Relaxed surfaces of Hf3CN2 (Immm)

Miller indices refer to the conventional cell with roughly a = 3.2 Å, b = 4.6 Å, c = 9.7 Å. A slab's termination, or an adsorbate's site, needn't be the most stable one. Unless it was free, the lattice is the bulk crystal's, which may come from another functional.

A (010) slab with H added as an adsorbate (8 C, 1 H, 24 Hf and 16 N atoms), relaxed in RPBE with the first 24 atoms held:
49
Lattice="6.5226 0 0 0 9.8031 0 0 0 21.9032" pbc="T T F"
N 1.631 1.597 6.248
N 4.892 1.597 6.248
C 1.631 4.902 6.196
C 4.892 4.902 6.196
N 1.631 8.206 6.248
N 4.892 8.206 6.248
Hf 0 0 6.379
Hf 3.261 0 6.379
Hf 0 3.295 6.352
Hf 3.261 3.295 6.352
Hf 0 6.508 6.352
Hf 3.261 6.508 6.352
C 0 0 8.515
C 3.261 0 8.515
N 0 3.277 8.459
N 3.261 3.277 8.459
N 0 6.526 8.459
N 3.261 6.526 8.459
Hf 1.631 1.598 8.615
Hf 4.892 1.598 8.615
Hf 1.631 4.902 8.588
Hf 4.892 4.902 8.588
Hf 1.631 8.205 8.615
Hf 4.892 8.205 8.615
Hf 3.264 0 10.818
Hf 6.52 0 10.818
Hf 3.278 3.319 10.807
Hf 6.505 3.319 10.807
Hf 3.278 6.485 10.807
Hf 6.505 6.485 10.807
N 1.631 1.622 10.947
C 1.631 4.902 10.904
C 4.892 4.902 10.909
N 1.631 8.181 10.947
N 4.892 1.629 10.957
N 4.892 8.175 10.957
Hf 1.631 4.902 13.044
Hf 1.631 1.615 13.053
Hf 4.892 1.612 13.071
N 0.017 3.283 13.12
N 3.245 3.283 13.12
N 0.017 6.52 13.12
N 3.245 6.52 13.12
Hf 1.631 8.188 13.053
Hf 4.892 8.191 13.071
C 3.263 0 13.197
C 6.521 0 13.197
Hf 4.892 4.902 13.23
H 4.892 4.902 15.168

A (010) slab with O added as an adsorbate (8 C, 24 Hf, 16 N and 1 O atoms), relaxed in RPBE with the first 24 atoms held:
49
Lattice="6.5226 0 0 0 9.8031 0 0 0 21.9032" pbc="T T F"
N 1.631 1.597 6.248
N 4.892 1.597 6.248
C 1.631 4.902 6.196
C 4.892 4.902 6.196
N 1.631 8.206 6.248
N 4.892 8.206 6.248
Hf 0 0 6.379
Hf 3.261 0 6.379
Hf 0 3.295 6.352
Hf 3.261 3.295 6.352
Hf 0 6.508 6.352
Hf 3.261 6.508 6.352
C 0 0 8.515
C 3.261 0 8.515
N 0 3.277 8.459
N 3.261 3.277 8.459
N 0 6.526 8.459
N 3.261 6.526 8.459
Hf 1.631 1.598 8.615
Hf 4.892 1.598 8.615
Hf 1.631 4.902 8.588
Hf 4.892 4.902 8.588
Hf 1.631 8.205 8.615
Hf 4.892 8.205 8.615
Hf 0.029 0.019 10.841
Hf 3.232 0.019 10.841
Hf 0.026 3.299 10.8
Hf 3.236 3.299 10.8
Hf 0.025 6.493 10.807
Hf 3.236 6.493 10.807
N 4.892 1.605 10.911
C 1.631 4.904 10.937
C 4.892 4.916 10.856
N 1.631 1.62 10.988
N 1.631 8.179 10.976
N 4.892 8.185 10.961
N 3.422 3.281 12.949
N 6.362 3.281 12.949
Hf 4.892 1.618 13.021
Hf 4.892 4.886 12.986
Hf 1.631 8.182 13.094
Hf 4.892 8.197 13.067
C 0.006 0.004 13.225
C 3.256 0.004 13.225
N 0.009 6.486 13.173
N 3.252 6.486 13.173
Hf 1.631 1.729 13.319
Hf 1.631 4.768 13.288
O 1.631 3.294 14.703

A (010) slab with O added as an adsorbate (8 C, 24 Hf, 16 N and 1 O atoms), relaxed in RPBE with the first 24 atoms held:
49
Lattice="6.5226 0 0 0 9.8031 0 0 0 21.9032" pbc="T T F"
N 1.631 1.597 6.248
N 4.892 1.597 6.248
C 1.631 4.902 6.196
C 4.892 4.902 6.196
N 1.631 8.206 6.248
N 4.892 8.206 6.248
Hf 0 0 6.379
Hf 3.261 0 6.379
Hf 0 3.295 6.352
Hf 3.261 3.295 6.352
Hf 0 6.508 6.352
Hf 3.261 6.508 6.352
C 0 0 8.515
C 3.261 0 8.515
N 0 3.277 8.459
N 3.261 3.277 8.459
N 0 6.526 8.459
N 3.261 6.526 8.459
Hf 1.631 1.598 8.615
Hf 4.892 1.598 8.615
Hf 1.631 4.902 8.588
Hf 4.892 4.902 8.588
Hf 1.631 8.205 8.615
Hf 4.892 8.205 8.615
Hf -0.001 0 10.826
Hf 3.262 0 10.826
Hf 0.024 3.322 10.823
Hf 3.237 3.322 10.823
Hf 0.024 6.481 10.823
Hf 3.237 6.481 10.823
C 1.631 4.902 10.875
C 4.892 4.902 10.909
N 1.631 1.63 10.957
N 4.892 1.613 10.95
N 1.631 8.173 10.957
N 4.892 8.19 10.95
Hf 1.631 1.616 13.077
Hf 4.892 1.618 13.064
N 3.296 3.264 13.11
N 6.488 3.264 13.111
Hf 4.892 4.902 13.055
N 3.296 6.539 13.11
N 6.488 6.54 13.11
Hf 1.631 8.187 13.078
Hf 4.892 8.185 13.064
C 0.005 0 13.192
C 3.256 0 13.192
Hf 1.631 4.902 13.538
O 1.636 4.904 15.352

A (103) slab with H added as an adsorbate (8 C, 1 H, 24 Hf and 16 N atoms), relaxed in RPBE with the first 24 atoms held:
49
Lattice="2.3011 6.925 0 -9.2043 0 0 0 0 21.975" pbc="T T F"
C -4.602 2.338 6.222
C 0 2.338 6.222
N -6.903 0.01 6.283
N -2.301 0.01 6.283
N -6.903 4.63 6.274
N -2.301 4.63 6.274
Hf -4.602 0.033 6.388
Hf 0 0.033 6.388
Hf -6.903 2.323 6.394
Hf -2.301 2.323 6.394
Hf -4.602 4.612 6.402
Hf 0 4.612 6.402
C -4.602 0.016 8.534
C 0 0.016 8.534
N -6.903 2.331 8.522
N -2.301 2.331 8.522
N -4.602 4.626 8.515
N 0 4.626 8.515
Hf -6.903 0.019 8.642
Hf -2.301 0.019 8.642
Hf -4.602 2.3 8.628
Hf 0 2.3 8.628
Hf -6.903 4.654 8.641
Hf -2.301 4.654 8.641
Hf -6.909 2.347 10.849
Hf -4.598 4.634 10.838
Hf -2.258 6.924 10.848
Hf 2.258 6.922 10.848
Hf -2.297 2.318 10.867
Hf -0.003 4.657 10.858
N -6.903 0.022 10.977
N -2.302 0.014 10.964
N -4.602 2.322 10.974
N -0.001 2.318 10.971
C -6.902 4.631 10.952
C -2.301 4.63 10.951
Hf -6.903 0.037 13.079
Hf -4.605 2.328 13.103
Hf 0.003 2.327 13.099
Hf -6.907 4.62 13.102
Hf -2.298 4.618 13.098
N -0.001 4.615 13.14
N -9.192 0.024 13.176
N -4.614 0.029 13.176
C -6.903 2.314 13.244
C -2.301 2.327 13.238
N -4.602 4.644 13.188
Hf -2.302 0.042 13.35
H 0.001 6.731 15.247

A (103) slab with H added as an adsorbate (8 C, 1 H, 24 Hf and 16 N atoms), relaxed in RPBE with the first 24 atoms held:
49
Lattice="2.3011 6.925 0 -9.2043 0 0 0 0 21.975" pbc="T T F"
C -4.602 2.338 6.222
C 0 2.338 6.222
N -6.903 0.01 6.283
N -2.301 0.01 6.283
N -6.903 4.63 6.274
N -2.301 4.63 6.274
Hf -4.602 0.033 6.388
Hf 0 0.033 6.388
Hf -6.903 2.323 6.394
Hf -2.301 2.323 6.394
Hf -4.602 4.612 6.402
Hf 0 4.612 6.402
C -4.602 0.016 8.534
C 0 0.016 8.534
N -6.903 2.331 8.522
N -2.301 2.331 8.522
N -4.602 4.626 8.515
N 0 4.626 8.515
Hf -6.903 0.019 8.642
Hf -2.301 0.019 8.642
Hf -4.602 2.3 8.628
Hf 0 2.3 8.628
Hf -6.903 4.654 8.641
Hf -2.301 4.654 8.641
Hf -4.596 -0.001 10.834
Hf -0.005 0.024 10.847
Hf -4.605 4.625 10.834
Hf -6.958 2.348 10.873
Hf -2.247 2.348 10.873
N -0.001 2.326 10.942
Hf 0.004 4.602 10.854
N -6.904 0.021 10.983
N -2.3 0.024 10.985
N -4.603 2.319 10.956
C -6.904 4.634 10.953
C -2.3 4.633 10.952
Hf -6.903 0.035 13.09
Hf -2.303 0.034 13.092
Hf -4.602 2.325 13.081
Hf -6.901 4.621 13.098
Hf -2.304 4.62 13.1
N -4.602 0.025 13.197
N 0 0.017 13.198
C -6.891 2.311 13.21
C -2.314 2.314 13.21
N -4.603 4.634 13.189
N 0.001 4.645 13.184
Hf 0 2.325 13.41
H 0 2.346 15.312

A (103) slab with O added as an adsorbate (8 C, 24 Hf, 16 N and 1 O atoms), relaxed in RPBE with the first 24 atoms held:
49
Lattice="2.3011 6.925 0 -9.2043 0 0 0 0 21.975" pbc="T T F"
C -4.602 2.338 6.222
C 0 2.338 6.222
N -6.903 0.01 6.283
N -2.301 0.01 6.283
N -6.903 4.63 6.274
N -2.301 4.63 6.274
Hf -4.602 0.033 6.388
Hf 0 0.033 6.388
Hf -6.903 2.323 6.394
Hf -2.301 2.323 6.394
Hf -4.602 4.612 6.402
Hf 0 4.612 6.402
C -4.602 0.016 8.534
C 0 0.016 8.534
N -6.903 2.331 8.522
N -2.301 2.331 8.522
N -4.602 4.626 8.515
N 0 4.626 8.515
Hf -6.903 0.019 8.642
Hf -2.301 0.019 8.642
Hf -4.602 2.3 8.628
Hf 0 2.3 8.628
Hf -6.903 4.654 8.641
Hf -2.301 4.654 8.641
Hf 0.006 4.639 10.845
N -6.903 0.009 10.911
Hf -6.898 2.304 10.892
Hf -2.309 2.338 10.862
Hf -4.607 4.669 10.87
Hf -6.843 6.923 10.859
Hf -2.36 6.92 10.861
N -2.301 0.019 10.985
N -4.606 2.314 10.978
N 0.002 2.322 10.976
C -6.902 4.627 10.952
C -2.301 4.626 10.952
Hf -2.302 0.036 13.093
Hf -4.61 2.321 13.118
Hf 0.008 2.317 13.114
Hf -6.901 4.619 13.11
N -4.6 4.599 13.144
Hf -2.303 4.62 13.107
N -4.561 0.019 13.178
N -0.04 0.03 13.177
C -2.3 2.314 13.233
C -6.903 2.354 13.224
N -0.001 4.638 13.183
Hf -6.902 0 13.682
O -4.598 6.807 15.481

A (103) slab with O added as an adsorbate (8 C, 24 Hf, 16 N and 1 O atoms), relaxed in RPBE with the first 24 atoms held:
49
Lattice="2.3011 6.925 0 -9.2043 0 0 0 0 21.975" pbc="T T F"
C -4.602 2.338 6.222
C 0 2.338 6.222
N -6.903 0.01 6.283
N -2.301 0.01 6.283
N -6.903 4.63 6.274
N -2.301 4.63 6.274
Hf -4.602 0.033 6.388
Hf 0 0.033 6.388
Hf -6.903 2.323 6.394
Hf -2.301 2.323 6.394
Hf -4.602 4.612 6.402
Hf 0 4.612 6.402
C -4.602 0.016 8.534
C 0 0.016 8.534
N -6.903 2.331 8.522
N -2.301 2.331 8.522
N -4.602 4.626 8.515
N 0 4.626 8.515
Hf -6.903 0.019 8.642
Hf -2.301 0.019 8.642
Hf -4.602 2.3 8.628
Hf 0 2.3 8.628
Hf -6.903 4.654 8.641
Hf -2.301 4.654 8.641
Hf -2.301 2.345 10.836
Hf 0.039 4.65 10.841
Hf -2.36 6.913 10.847
Hf -6.903 2.349 10.89
Hf -4.621 4.637 10.871
C -2.288 4.624 10.927
Hf -6.861 6.905 10.86
N -6.91 0.011 11.02
N -2.317 0.03 10.958
N -4.603 2.296 10.961
N 0.003 2.349 10.953
C -6.896 4.63 11.003
N -0.134 0.169 13.016
N -4.484 4.487 13.018
Hf -2.294 0.048 13.062
Hf -4.602 2.287 13.097
Hf -0.004 2.367 13.087
Hf -2.303 4.609 13.072
C -2.303 2.315 13.232
N 0.024 4.671 13.206
N -2.326 6.915 13.205
C -6.909 2.322 13.31
Hf -6.807 4.679 13.325
Hf -4.717 6.882 13.385
O -5.729 5.831 14.755

A (103) slab (8 C, 24 Hf and 16 N atoms), relaxed in RPBE with the first 24 atoms held:
48
Lattice="2.3011 6.925 0 -9.2043 0 0 0 0 21.975" pbc="T T F"
C -4.602 2.338 6.222
C 0 2.338 6.222
N -6.903 0.01 6.283
N -2.301 0.01 6.283
N -6.903 4.63 6.274
N -2.301 4.63 6.274
Hf -4.602 0.033 6.388
Hf 0 0.033 6.388
Hf -6.903 2.323 6.394
Hf -2.301 2.323 6.394
Hf -4.602 4.612 6.402
Hf 0 4.612 6.402
C -4.602 0.016 8.534
C 0 0.016 8.534
N -6.903 2.331 8.522
N -2.301 2.331 8.522
N -4.602 4.626 8.515
N 0 4.626 8.515
Hf -6.903 0.019 8.642
Hf -2.301 0.019 8.642
Hf -4.602 2.3 8.628
Hf 0 2.3 8.628
Hf -6.903 4.654 8.641
Hf -2.301 4.654 8.641
Hf -6.904 2.351 10.846
Hf -2.302 2.351 10.846
Hf -4.602 4.629 10.836
Hf 0 4.628 10.836
Hf -6.903 6.918 10.833
Hf -2.301 6.918 10.833
C -6.903 4.632 10.949
C -2.301 4.632 10.949
N -6.903 0.023 10.974
N -2.301 0.023 10.974
N -4.602 2.317 10.965
N 0 2.317 10.965
Hf -6.903 0.039 13.081
Hf -2.302 0.038 13.081
Hf -4.602 2.324 13.09
Hf 0 2.324 13.09
Hf -6.903 4.616 13.095
Hf -2.301 4.616 13.095
N -4.602 0.02 13.202
N 0 0.019 13.202
N -4.602 4.641 13.192
N 0 4.64 13.193
C -6.903 2.313 13.256
C -2.301 2.312 13.257
